Relaxed point defects in Be4SSe3 (P63mc)

Each is one defect in a periodic cell, named by the atoms that it adds and removes. Nearby atoms may have rearranged, and its site needn't be the most stable one. Unless it was free, the lattice is the bulk crystal's, which may come from another functional.

Be in place of one S atom (Be49S11Se36, charge -4), loosely relaxed in r2SCAN:
96
Lattice="0 0 -11.8335 0 -12.4305 0 -10.7651 -6.2152 0" pbc="T T T"
Be -1.856 -11.412 -11.831
Be -7.152 -8.347 -11.781
Be -8.908 -5.199 -11.832
Be -3.614 -2.131 -11.781
Be -0.001 -8.482 -11.719
Be -9.709 -11.962 -11.425
Be -1.054 -5.749 -11.425
Be 0.001 -7.163 -10.143
Se -8.975 -17.553 -9.648
Se -7.137 -14.497 -9.619
S -3.584 -14.464 -9.631
Se -5.373 -11.366 -9.63
Se -1.788 -11.336 -9.646
Se -3.628 -8.283 -9.621
S -7.178 -8.249 -9.631
Se -5.394 -5.15 -9.629
Se -0.001 -2.084 -9.603
Se -8.923 -11.343 -9.478
Be 0 -8.838 -9.474
Se -1.842 -5.127 -9.48
Be -7.202 -16.576 -8.855
Be -9.094 -13.554 -8.88
Be -5.31 -13.488 -8.938
Be -1.852 -13.42 -8.947
Be -3.562 -10.362 -8.856
Be -7.137 -10.223 -8.9
Be -5.451 -7.272 -8.938
Be -1.671 -7.339 -8.88
Be -8.912 -7.207 -8.95
Be -3.628 -4.009 -8.901
Be 0 -4.156 -8.732
S -7.182 -16.567 -6.682
Se -10.764 -16.495 -6.717
Se -5.361 -13.458 -6.675
Se -1.798 -13.454 -6.668
S -3.583 -10.352 -6.683
Se -8.966 -7.239 -6.671
Se -5.404 -7.241 -6.674
Se -8.969 -13.472 -6.61
S -10.763 -10.353 -6.602
Se -7.159 -10.318 -6.639
Se -1.795 -7.256 -6.61
Se -3.608 -4.104 -6.64
Be -8.966 -17.521 -5.979
Be -7.174 -14.568 -5.952
Be -1.798 -11.304 -5.98
Be -3.592 -8.352 -5.953
Be -9.013 -11.369 -5.908
Be -5.301 -11.344 -5.947
Be -1.751 -5.152 -5.911
Be -5.465 -5.128 -5.942
Be 0.001 -2.134 -5.929
Be -3.582 -14.476 -5.83
Be -7.184 -8.259 -5.83
Be 0 -8.308 -5.806
Se -7.149 -14.545 -3.722
Se -8.967 -11.389 -3.677
Se -5.363 -11.401 -3.71
Se -1.811 -11.405 -3.725
S -7.181 -8.291 -3.7
Se -3.616 -8.33 -3.722
S 0.001 -8.299 -3.695
Se -8.955 -5.189 -3.724
Se -5.401 -5.186 -3.704
Se -1.797 -5.174 -3.68
S -3.584 -2.072 -3.7
Se -0.001 -2.115 -3.679
Be -9.003 -13.52 -2.996
Be -5.317 -13.513 -2.968
Be 0 -10.321 -2.99
Be -8.914 -7.299 -2.963
Be -5.448 -7.3 -2.968
Be -1.761 -7.304 -2.996
Be -1.85 -1.083 -2.96
Be -3.583 -10.382 -2.866
Be -7.148 -10.29 -2.91
Be -7.182 -4.166 -2.866
Be -3.615 -4.073 -2.912
Be 0 -4.199 -2.797
Se -10.764 -16.703 -0.808
Se -8.957 -13.623 -0.83
S -3.571 -10.397 -0.755
Se -1.808 -7.408 -0.831
S -7.193 -4.182 -0.756
Se -5.37 -13.476 -0.749
Se -7.136 -10.367 -0.738
Se -8.957 -7.325 -0.74
Se -5.395 -7.26 -0.749
Se -3.632 -4.15 -0.741
S 0 -4.226 -0.702
Se -1.808 -1.108 -0.737
Be -5.33 -11.337 -0.054
Be -5.437 -5.122 -0.054
Be -7.18 -14.601 -0.023
Be -3.586 -8.385 -0.024
Be 0.001 -2.248 -0.002

Be in place of one S atom (Be49S11Se36, charge +1, atomic moments summing to 0.5 μB), loosely relaxed in r2SCAN:
96
Lattice="0 0 -11.8335 0 -12.4305 0 -10.7651 -6.2152 0" pbc="T T T"
Be -3.59 -14.498 -11.759
Be -7.176 -8.281 -11.759
Be 0 -8.096 -11.827
Be 0.001 -6.779 -10.002
Se -9.021 -11.445 -9.667
Se -1.742 -5.23 -9.668
Se -7.24 -14.542 -9.615
Se -5.372 -11.408 -9.622
Se -1.831 -11.414 -9.619
S -7.159 -8.314 -9.62
Se -3.525 -8.326 -9.615
Se -8.934 -5.197 -9.619
Se -5.393 -5.193 -9.621
S -3.607 -2.102 -9.62
Se 0 -2.1 -9.623
Be -5.358 -13.523 -8.889
Be -7.108 -10.278 -8.87
Be -8.894 -7.326 -8.884
Be -5.409 -7.309 -8.89
Be -3.656 -4.065 -8.87
Be -1.872 -1.113 -8.884
Be -9.037 -13.543 -8.772
Be 0 -10.705 -8.752
Be -3.596 -10.373 -8.763
Be -10.764 -10.346 -8.781
Be -1.729 -7.327 -8.772
Be -7.168 -4.157 -8.764
Se -5.372 -13.49 -6.663
Se -7.178 -10.357 -6.665
Se -8.957 -7.272 -6.656
Se -5.393 -7.275 -6.663
S 0 -4.153 -6.673
Se -3.587 -4.142 -6.666
Se -1.809 -1.057 -6.656
Se -8.975 -13.492 -6.613
S -3.59 -10.379 -6.648
Se 0 -10.363 -6.636
Se -1.789 -7.277 -6.613
S -7.174 -4.163 -6.648
Be -7.157 -14.596 -5.923
Be -9.034 -11.36 -5.941
Be -5.325 -11.379 -5.933
Be -1.868 -11.379 -5.909
Be -3.608 -8.381 -5.923
Be -8.897 -5.163 -5.909
Be -5.44 -5.164 -5.933
Be -1.731 -5.144 -5.941
Be 0 -2.148 -5.934
Be -7.175 -8.295 -5.829
Be 0 -8.286 -5.81
Be -3.591 -2.08 -5.829
Se -8.964 -17.6 -3.678
Se -7.16 -14.534 -3.706
S -3.588 -14.5 -3.705
Se -8.98 -11.378 -3.721
Se -5.371 -11.395 -3.701
Se -1.8 -11.385 -3.678
S -7.177 -8.285 -3.704
Se -3.605 -8.319 -3.706
S 0 -8.292 -3.704
Se -5.395 -5.181 -3.701
Se -1.785 -5.163 -3.721
Se 0 -2.085 -3.704
Be -9.009 -13.499 -3.038
Be -5.321 -13.507 -2.979
Be -7.172 -10.286 -2.995
Be -8.91 -7.29 -2.98
Be -5.444 -7.293 -2.979
Be -1.755 -7.284 -3.037
Be -3.592 -4.071 -2.996
Be -1.854 -1.075 -2.98
Be -3.592 -10.369 -2.868
Be 0.001 -10.275 -2.936
Be -7.172 -4.154 -2.868
Be 0.001 -4.144 -2.899
Se -8.936 -13.448 -0.824
Se -7.165 -10.33 -0.756
Se -1.828 -7.233 -0.824
Se -3.6 -4.115 -0.757
S 0 -4.139 -0.769
Se -5.372 -13.476 -0.737
Se -1.802 -13.466 -0.74
S -3.585 -10.362 -0.735
Se 0 -10.252 -0.667
Se -8.963 -7.25 -0.741
Se -5.393 -7.261 -0.737
S -7.179 -4.147 -0.736
Be -9.02 -11.357 -0.105
Be -1.745 -5.142 -0.105
Be -8.928 -17.559 -0.039
Be -7.185 -14.574 -0.034
Be -5.322 -11.361 -0.034
Be -1.837 -11.344 -0.038
Be -3.58 -8.359 -0.034
Be -5.442 -5.146 -0.033
Be 0 -2.139 -0.038

Be in place of one S atom (Be49S11Se36, charge +3, atomic moments summing to 0.4 μB), loosely relaxed in r2SCAN:
96
Lattice="0 0 -11.8335 0 -12.4305 0 -10.7651 -6.2152 0" pbc="T T T"
Be 0 -2.126 -11.829
Be -3.596 -14.491 -11.747
Be -7.169 -8.275 -11.747
Be 0 -6.316 -10.853
Se -7.159 -14.567 -9.62
Se -9.036 -11.42 -9.647
Se -5.365 -11.408 -9.61
Se -1.836 -11.422 -9.613
Se -3.605 -8.352 -9.619
S -7.172 -8.298 -9.616
Se -8.929 -5.205 -9.613
Se -5.4 -5.193 -9.61
Se -1.727 -5.205 -9.648
S -3.594 -2.084 -9.616
Se 0 -2.102 -9.597
Be -5.306 -13.511 -8.863
Be -7.049 -10.226 -8.853
Be -8.895 -7.331 -8.858
Be -5.459 -7.296 -8.864
Be -3.716 -4.011 -8.852
Be -1.87 -1.117 -8.858
Be -8.66 -13.348 -8.748
Be 0 -10.845 -8.709
Be -3.593 -10.396 -8.726
Be -2.104 -7.132 -8.748
Be -7.171 -4.18 -8.726
Be 0.001 -4.102 -8.708
Se -7.176 -10.362 -6.661
Se -3.589 -4.147 -6.66
Se -8.973 -13.49 -6.645
Se -5.368 -13.494 -6.648
S -3.59 -10.382 -6.63
Se 0 -10.392 -6.628
Se -8.956 -7.281 -6.639
Se -5.397 -7.28 -6.649
Se -1.791 -7.275 -6.645
S -7.175 -4.167 -6.63
S 0 -4.154 -6.634
Se -1.809 -1.066 -6.639
Be -7.15 -14.605 -5.91
Be -9.03 -11.354 -5.93
Be -5.323 -11.386 -5.919
Be -1.878 -11.396 -5.896
Be -3.615 -8.39 -5.91
Be 0 -8.315 -5.864
Be -8.887 -5.181 -5.896
Be -5.443 -5.171 -5.919
Be -1.735 -5.139 -5.93
Be 0 -2.143 -5.908
Be -7.177 -8.299 -5.814
Be -3.588 -2.084 -5.814
Se -7.179 -14.531 -3.682
Se -8.976 -11.388 -3.706
Se -5.366 -11.396 -3.692
Se -1.806 -11.406 -3.675
S -7.173 -8.295 -3.694
Se -3.586 -8.316 -3.681
S 0 -8.304 -3.73
Se -8.958 -5.19 -3.675
Se -5.398 -5.181 -3.692
Se -1.789 -5.173 -3.706
S -3.592 -2.08 -3.694
Se 0 -2.1 -3.677
Be -9.034 -13.5 -3.064
Be -1.73 -7.285 -3.064
Be -5.321 -13.507 -2.981
Be -7.158 -10.289 -3
Be 0.001 -10.316 -2.989
Be -8.907 -7.307 -2.971
Be -5.444 -7.292 -2.982
Be -3.607 -4.074 -3
Be -1.858 -1.092 -2.971
Be -3.585 -10.377 -2.867
Be -7.179 -4.162 -2.867
Be 0.001 -4.164 -2.915
Se -8.974 -13.455 -0.753
Se -7.137 -10.326 -0.751
Se -1.791 -7.24 -0.753
Se -3.627 -4.111 -0.752
Se -5.377 -13.475 -0.738
S -3.58 -10.368 -0.728
Se 0 -10.364 -0.708
Se -8.96 -7.276 -0.729
Se -5.388 -7.26 -0.739
S -7.184 -4.152 -0.728
S 0.001 -4.175 -0.726
Se -1.804 -1.061 -0.729
Be -8.947 -11.304 -0.115
Be -0.001 -8.312 -0.15
Be -1.818 -5.089 -0.115
Be -7.144 -14.598 -0.018
Be -5.308 -11.373 -0.017
Be -1.865 -11.384 -0.026
Be -3.622 -8.383 -0.017
Be -8.9 -5.168 -0.026
Be -5.457 -5.158 -0.017

Be in place of one S atom (Be49S11Se36, charge -1, atomic moments summing to 0.5 μB), loosely relaxed in r2SCAN:
96
Lattice="0 0 -11.8335 0 -12.4305 0 -10.7651 -6.2152 0" pbc="T T T"
Be -3.614 -14.512 -11.751
Be -3.601 -8.366 -11.807
Be -1.736 -5.126 -11.807
Be -7.179 -8.26 -11.749
Be -10.085 -14.878 -9.783
Se -9.057 -17.52 -9.607
Se -7.347 -14.48 -9.613
S -3.659 -14.528 -9.628
Se -5.426 -11.389 -9.626
Se -1.906 -11.444 -9.622
Se -8.982 -11.257 -9.627
Se -3.546 -8.312 -9.621
S -7.179 -8.222 -9.626
Se -5.43 -5.151 -9.626
Se -1.763 -5.188 -9.624
Se -0.032 -2.037 -9.624
Be -5.39 -13.497 -8.908
Be -1.926 -13.521 -8.913
Be -7.187 -10.222 -8.912
Be -5.387 -7.292 -8.938
Be -8.941 -7.245 -8.91
Be -3.56 -4.112 -8.942
Be -7.228 -16.554 -8.798
Be -9.24 -13.265 -8.81
Be -3.644 -10.339 -8.83
Be -0.258 -10.239 -8.82
Be -0.053 -4.101 -8.833
Be -0.763 -7.848 -8.739
S -7.186 -16.573 -6.663
Se -5.373 -13.482 -6.671
S -3.597 -10.374 -6.674
S -10.76 -10.345 -6.676
Se -7.172 -10.33 -6.666
Se -8.955 -7.261 -6.67
Se -5.368 -7.261 -6.678
Se -1.684 -7.319 -6.711
Se -3.576 -4.153 -6.681
Se -1.819 -1.057 -6.667
Se -8.967 -13.441 -6.593
Se -0.016 -10.38 -6.595
Be -3.541 -8.37 -5.988
Be -1.701 -5.181 -5.991
Be -5.436 -5.149 -5.961
Be -7.173 -14.565 -5.941
Be -5.326 -11.357 -5.949
Be -1.875 -11.377 -5.928
Be -9.03 -11.33 -5.928
Be -8.917 -5.158 -5.937
Be -0.006 -2.142 -5.946
Be -10.739 -14.52 -5.768
Be -7.157 -8.275 -5.847
Be -3.589 -2.096 -5.848
S -10.755 -14.51 -3.664
Se -7.175 -14.521 -3.703
Se -8.99 -11.359 -3.698
Se -5.38 -11.386 -3.706
Se -1.834 -11.394 -3.697
S -7.175 -8.276 -3.711
Se -3.577 -8.299 -3.726
Se -8.955 -5.173 -3.699
Se -5.402 -5.169 -3.713
Se -1.78 -5.185 -3.727
S -3.6 -2.078 -3.711
Se -0.009 -2.079 -3.702
Be -9.019 -13.481 -2.996
Be -5.33 -13.504 -2.978
Be -1.873 -13.505 -2.984
Be -7.18 -10.274 -2.984
Be -0.012 -10.312 -2.99
Be -8.913 -7.283 -2.98
Be -5.433 -7.284 -2.991
Be -1.732 -7.289 -2.961
Be -3.588 -4.084 -2.995
Be -7.181 -16.574 -2.865
Be -3.602 -10.352 -2.873
Be -0.016 -4.138 -2.875
Se -1.833 -13.477 -0.751
Se -8.98 -13.434 -0.779
Se -0.028 -10.37 -0.771
Se -7.187 -10.32 -0.752
Se -5.396 -7.251 -0.754
Se -3.598 -4.131 -0.759
S -0.015 -4.124 -0.751
S -7.199 -16.564 -0.734
Se -5.392 -13.472 -0.739
S -3.612 -10.358 -0.749
Se -1.788 -7.254 -0.728
Se -8.972 -7.248 -0.742
Be -8.942 -17.56 -0.014
Be -7.216 -14.554 -0.021
Be -10.755 -14.503 -0.045
Be -1.888 -11.361 -0.016
Be -9.048 -11.325 -0.021
Be -5.345 -11.349 -0.023
Be -5.454 -5.136 -0.023
Be -0.021 -2.128 -0.021

Be in place of one S atom (Be49S11Se36, charge -3, atomic moments summing to 0.5 μB), loosely relaxed in r2SCAN:
96
Lattice="0 0 -11.8335 0 -12.4305 0 -10.7651 -6.2152 0" pbc="T T T"
Be -7.147 -8.348 -11.779
Be 0 -2.267 -11.832
Be -3.62 -2.132 -11.778
Be -9.714 -12.017 -11.391
Be -1.049 -5.805 -11.39
Be -10.763 -13.627 -10.167
Se -9.014 -17.46 -9.671
Be -10.758 -15.567 -9.681
Se -1.75 -11.247 -9.671
Se -7.191 -14.457 -9.613
S -3.587 -14.419 -9.625
Se -5.361 -11.33 -9.626
S -7.178 -8.202 -9.625
Se -3.573 -8.241 -9.613
Se -5.403 -5.113 -9.626
Se 0 -2.06 -9.601
Se -8.935 -11.32 -9.472
Se -1.831 -5.103 -9.472
Be -5.331 -13.45 -8.924
Be -1.826 -13.384 -8.937
Be -7.14 -10.193 -8.897
Be -8.939 -7.168 -8.936
Be -5.433 -7.234 -8.925
Be -3.625 -3.978 -8.895
Be -7.205 -16.528 -8.842
Be -9.121 -13.466 -8.8
Be -3.558 -10.313 -8.842
Be -1.645 -7.247 -8.801
Be 0.001 -4.127 -8.711
S -7.182 -16.557 -6.684
Se -5.368 -13.446 -6.67
Se -1.798 -13.444 -6.674
S -3.582 -10.341 -6.683
Se 0 -10.296 -6.693
Se -8.967 -7.228 -6.673
Se -5.398 -7.233 -6.671
Se -8.983 -13.462 -6.59
S -10.764 -10.339 -6.588
Se -7.163 -10.307 -6.642
Se -1.781 -7.248 -6.59
Se -3.602 -4.091 -6.64
Be -8.958 -17.524 -5.972
Be -1.808 -11.309 -5.973
Be -7.172 -14.564 -5.948
Be -9.017 -11.347 -5.891
Be -5.308 -11.333 -5.943
Be -3.593 -8.349 -5.948
Be -5.458 -5.119 -5.944
Be -1.747 -5.132 -5.893
Be 0 -2.12 -5.915
Be -3.585 -14.465 -5.828
Be -7.181 -8.252 -5.828
Be 0.001 -8.323 -5.796
Se -7.149 -14.544 -3.722
Se -8.971 -11.389 -3.663
Se -5.367 -11.398 -3.708
Se -1.823 -11.411 -3.733
S -7.177 -8.288 -3.698
Se -3.616 -8.328 -3.721
S 0 -8.304 -3.696
Se -8.942 -5.195 -3.733
Se -5.397 -5.183 -3.71
Se -1.797 -5.174 -3.666
S -3.588 -2.073 -3.699
Se 0 -2.119 -3.664
Be -9.003 -13.522 -3.007
Be -5.317 -13.51 -2.966
Be 0 -10.34 -3.046
Be -8.91 -7.302 -2.961
Be -5.448 -7.294 -2.966
Be -1.761 -7.306 -3.007
Be -1.855 -1.087 -2.962
Be -3.588 -10.38 -2.872
Be -7.147 -10.286 -2.907
Be -7.175 -4.166 -2.872
Be -3.618 -4.071 -2.905
Be -0.002 -4.21 -2.772
Se 0 -10.549 -0.875
Se -8.962 -13.644 -0.831
S -3.578 -10.398 -0.759
Se -1.803 -7.429 -0.831
S -7.187 -4.183 -0.759
Se -5.377 -13.477 -0.742
Se -7.141 -10.369 -0.733
Se -8.955 -7.335 -0.733
Se -5.389 -7.262 -0.742
S 0 -4.268 -0.666
Se -3.624 -4.153 -0.732
Se -1.811 -1.121 -0.734
Be -5.337 -11.335 -0.056
Be -5.429 -5.12 -0.056
Be -7.179 -14.606 -0.025
Be -1.865 -11.42 -0.039
Be -0.001 -8.554 -0.033
Be -3.587 -8.391 -0.025
Be -8.901 -5.204 -0.04

Be in place of one Se atom (Be49S12Se35, charge +2), loosely relaxed in r2SCAN:
96
Lattice="0 0 -11.8335 0 -12.4305 0 -10.7651 -6.2152 0" pbc="T T T"
Be -10.753 -14.51 -11.766
Be -3.596 -14.481 -11.761
Be -7.198 -8.292 -11.762
Be -3.966 -5.982 -10.01
Se -3.6 -8.232 -9.674
Se -1.835 -5.203 -9.676
S -10.751 -14.513 -9.626
Se -7.158 -14.525 -9.622
S -3.614 -14.488 -9.629
Se -9.017 -11.387 -9.623
Se -5.388 -11.375 -9.624
Se -1.816 -11.367 -9.623
S -7.208 -8.281 -9.628
Se -8.936 -5.191 -9.62
Se -0.023 -2.077 -9.623
Be -9.04 -13.491 -8.879
Be -5.33 -13.486 -8.866
Be -1.867 -13.488 -8.882
Be -7.195 -10.292 -8.879
Be -0.009 -10.29 -8.878
Be -5.528 -7.396 -8.853
Be -8.934 -7.292 -8.864
Be -1.671 -7.323 -8.862
Be -3.587 -3.977 -8.884
Be -3.612 -10.467 -8.73
Be -10.696 -10.286 -8.732
Be -7.477 -16.401 -8.643
Se -8.994 -13.466 -6.655
Se -1.827 -13.47 -6.66
S -3.605 -10.353 -6.654
Se -7.195 -10.337 -6.658
Se -0.012 -10.345 -6.655
Se -1.788 -7.259 -6.667
Se -5.417 -7.239 -6.688
Se -3.626 -4.127 -6.701
S -0.02 -4.135 -6.656
S -7.207 -16.56 -6.632
Se -5.386 -13.464 -6.649
Se -8.977 -7.255 -6.648
Be -3.599 -8.346 -5.954
Be -5.459 -5.135 -5.951
Be -1.757 -5.142 -5.959
Be -8.944 -17.583 -5.905
Be -7.19 -14.542 -5.908
Be -9.042 -11.356 -5.928
Be -5.347 -11.352 -5.927
Be -1.862 -11.36 -5.929
Be -0.023 -2.128 -5.927
Be -3.608 -14.488 -5.832
Be -7.204 -8.285 -5.827
Be 0.001 -8.29 -5.826
Se -8.96 -17.598 -3.679
Se -7.184 -14.519 -3.682
S -3.599 -14.506 -3.705
Se -8.992 -11.386 -3.701
Se -5.381 -11.385 -3.702
Se -1.814 -11.384 -3.702
S -7.181 -8.28 -3.701
Se -3.602 -8.3 -3.721
S -0.005 -8.287 -3.709
Se -5.406 -5.168 -3.718
Se -1.793 -5.165 -3.725
Se -0.01 -2.081 -3.701
Be -9.04 -13.5 -2.983
Be -5.33 -13.499 -2.987
Be -1.863 -13.5 -2.99
Be -7.184 -10.288 -2.99
Be -0.008 -10.287 -2.984
Be -8.92 -7.286 -2.985
Be -5.447 -7.278 -3.017
Be -1.738 -7.286 -3.029
Be -3.599 -4.078 -3.021
Be -3.597 -10.364 -2.895
Be -7.174 -4.147 -2.86
Be -0.005 -4.138 -2.897
S -10.761 -10.354 -0.757
S -3.59 -10.368 -0.755
Se -1.769 -7.269 -0.782
Se -10.757 -16.564 -0.742
Se -8.98 -13.478 -0.742
Se -5.374 -13.473 -0.745
Se -1.815 -13.475 -0.748
Se -7.18 -10.34 -0.748
Se -8.963 -7.259 -0.744
Se -5.398 -7.256 -0.732
S -7.139 -4.166 -0.69
Se -3.589 -4.128 -0.738
Be -3.578 -8.374 -0.123
Be -1.713 -5.149 -0.123
Be -7.173 -14.574 -0.038
Be -9.033 -11.36 -0.04
Be -5.331 -11.357 -0.04
Be -1.851 -11.36 -0.04
Be -5.41 -5.156 -0.035
Be -8.904 -5.149 -0.036
Be -0.009 -2.136 -0.039

Be in place of one Se atom (Be49S12Se35, charge +4), relaxed in r2SCAN:
96
Lattice="0 0 -11.8335 0 -12.4305 0 -10.7651 -6.2152 0" pbc="T T T"
Be -9.016 -11.352 -11.815
Be -5.351 -11.365 -11.806
Be -1.853 -11.378 -11.813
Be -3.564 -8.544 -11.809
Be -1.561 -5.074 -11.808
Be -0.009 -2.112 -11.808
Be -3.61 -14.367 -11.661
Be -7.303 -8.337 -11.66
Be -10.678 -14.554 -11.64
Se -7.158 -14.522 -9.601
S -3.604 -14.442 -9.574
Se -9.01 -11.391 -9.59
Se -5.394 -11.381 -9.579
Se -1.816 -11.362 -9.589
S -7.235 -8.302 -9.573
Se -3.61 -8.263 -9.611
S -0.01 -8.281 -9.564
Se -8.942 -5.188 -9.6
Se -1.826 -5.17 -9.61
Se -0.018 -2.07 -9.581
Be -9.045 -13.481 -8.847
Be -5.35 -13.47 -8.809
Be -1.833 -13.444 -8.837
Be -7.217 -10.336 -8.838
Be -0.023 -10.29 -8.847
Be -8.955 -7.28 -8.809
Be -1.723 -7.291 -8.826
Be -3.604 -10.408 -8.736
Be -10.732 -10.323 -8.736
Be -5.5 -7.766 -8.707
Be -3.203 -3.784 -8.708
Be -7.582 -16.341 -8.591
S -7.231 -16.544 -6.601
Se -9.007 -13.457 -6.63
Se -5.392 -13.457 -6.613
Se -1.823 -13.457 -6.622
Se -7.198 -10.339 -6.622
S -3.611 -10.349 -6.634
Se -0.028 -10.334 -6.631
Se -5.422 -7.258 -6.629
Se -8.984 -7.25 -6.612
Se -1.8 -7.249 -6.635
Se -3.605 -4.108 -6.63
S -0.02 -4.129 -6.633
Be -5.486 -5.12 -6.055
Be -8.979 -17.583 -5.893
Be -7.204 -14.509 -5.893
Be -9.052 -11.348 -5.906
Be -5.346 -11.343 -5.899
Be -1.875 -11.347 -5.905
Be -3.582 -8.365 -5.926
Be -1.724 -5.146 -5.926
Be -0.027 -2.128 -5.901
Be -3.608 -14.45 -5.794
Be -7.231 -8.296 -5.792
Be -0.01 -8.282 -5.808
Se -9.014 -17.604 -3.68
Se -7.205 -14.468 -3.68
S -3.605 -14.48 -3.671
Se -9 -11.372 -3.675
Se -5.391 -11.377 -3.67
Se -1.828 -11.382 -3.674
S -7.205 -8.284 -3.67
Se -3.595 -8.313 -3.695
S -0.019 -8.277 -3.675
Se -1.776 -5.161 -3.695
Se -0.02 -2.075 -3.672
Se -5.434 -5.149 -3.633
Be -5.45 -7.34 -3.079
Be -1.752 -7.277 -3.07
Be -3.546 -4.042 -3.079
Be -9.064 -13.473 -2.959
Be -5.343 -13.481 -2.961
Be -1.86 -13.488 -2.96
Be -7.194 -10.293 -2.961
Be -0.041 -10.277 -2.961
Be -8.94 -7.281 -2.96
Be -7.327 -16.489 -2.903
Be -3.605 -10.383 -2.872
Be -10.754 -10.334 -2.871
Be -5.578 -5.065 -1.196
S -7.277 -16.518 -0.771
Se -9.012 -13.453 -0.71
Se -5.388 -13.472 -0.712
S -3.6 -10.419 -0.729
S -10.722 -10.32 -0.729
Se -7.172 -10.33 -0.712
Se -0.032 -10.333 -0.712
Se -5.422 -7.272 -0.745
Se -1.791 -7.255 -0.744
Se -8.967 -7.244 -0.712
Se -3.593 -4.103 -0.742
Se -1.82 -1.056 -0.712
Be -3.614 -6.206 -0.23
Be -8.954 -17.581 -0.007
Be -7.194 -14.532 -0.009

Be in place of one Se atom (Be49S12Se35, charge -2), loosely relaxed in r2SCAN:
96
Lattice="0 0 -11.8335 0 -12.4305 0 -10.7651 -6.2152 0" pbc="T T T"
Be -7.163 -14.606 -11.815
Be -0.008 -8.281 -11.754
Be -5.397 -5.165 -11.822
Be -8.884 -5.147 -11.816
Be -3.603 -14.505 -11.75
Be -7.182 -8.271 -11.748
Be -4.961 -5.407 -9.851
Se -7.134 -14.588 -9.619
S -3.602 -14.401 -9.626
Se -9.055 -11.419 -9.624
Se -5.408 -11.339 -9.631
Se -1.818 -11.316 -9.625
S -7.265 -8.312 -9.624
S -0.022 -8.277 -9.633
Se -3.709 -8.193 -9.61
Se -8.89 -5.177 -9.626
Se -1.974 -5.131 -9.612
Se -0.059 -2.089 -9.63
Be -5.37 -13.469 -8.95
Be -8.964 -7.26 -8.953
Be -10.7 -16.518 -8.947
Be -8.987 -13.562 -8.946
Be -1.885 -13.448 -8.921
Be -7.245 -10.282 -8.922
Be -1.799 -7.259 -8.935
Be -3.633 -10.274 -8.815
Be -5.742 -7.043 -8.837
Be -0.111 -4.156 -8.814
Be -3.969 -3.9 -8.825
Be -6.244 -4.624 -8.64
Se -10.734 -16.561 -6.68
Se -8.966 -13.5 -6.681
Se -5.366 -13.462 -6.679
Se -1.806 -13.458 -6.67
Se -7.192 -10.351 -6.671
S -3.587 -10.355 -6.672
Se -8.966 -7.269 -6.68
Se -1.785 -7.256 -6.679
S -7.076 -4.196 -6.656
S -0.005 -4.15 -6.674
Se -5.412 -7.289 -6.601
Se -3.571 -4.096 -6.597
Be -7.14 -14.615 -5.971
Be -9.033 -11.382 -5.961
Be -5.328 -11.358 -5.955
Be -1.835 -11.347 -5.961
Be -8.853 -5.153 -5.979
Be -0.003 -2.137 -5.957
Be -10.76 -14.504 -5.859
Be -3.598 -8.362 -5.946
Be -5.399 -5.17 -5.866
Be -1.733 -5.134 -5.945
Be -3.587 -14.481 -5.822
Be -7.191 -8.296 -5.823
S -10.762 -14.506 -3.714
Se -7.168 -14.532 -3.715
S -3.588 -14.471 -3.706
Se -8.99 -11.396 -3.709
Se -5.373 -11.377 -3.707
Se -1.802 -11.379 -3.712
S -7.203 -8.301 -3.705
Se -3.576 -8.31 -3.71
Se -8.943 -5.173 -3.722
Se -5.376 -5.183 -3.66
Se -1.77 -5.182 -3.71
Se -0.011 -2.091 -3.71
Be -10.749 -16.508 -2.986
Be -9.022 -13.518 -2.987
Be -5.329 -13.497 -2.98
Be -1.859 -13.492 -2.979
Be -7.19 -10.291 -2.979
Be -8.92 -7.286 -2.981
Be -5.449 -7.32 -2.987
Be -1.732 -7.291 -2.971
Be -3.562 -4.051 -2.991
Be -3.586 -10.354 -2.868
Be -0.007 -4.152 -2.868
Be -7.164 -4.156 -2.839
Se -10.756 -16.558 -0.751
Se -8.979 -13.487 -0.752
Se -5.38 -13.466 -0.753
Se -8.973 -7.261 -0.754
Se -5.416 -7.28 -0.799
Se -3.581 -4.1 -0.806
Se -1.817 -13.456 -0.746
Se -7.201 -10.347 -0.746
S -3.598 -10.349 -0.74
Se -1.798 -7.251 -0.737
S -7.156 -4.161 -0.741
S -0.018 -4.149 -0.738
Be -9.053 -11.376 -0.023
Be -5.34 -11.353 -0.029
Be -1.854 -11.336 -0.024
Be -3.638 -8.326 -0.011
Be -1.793 -5.119 -0.013
Be -0.016 -2.136 -0.029
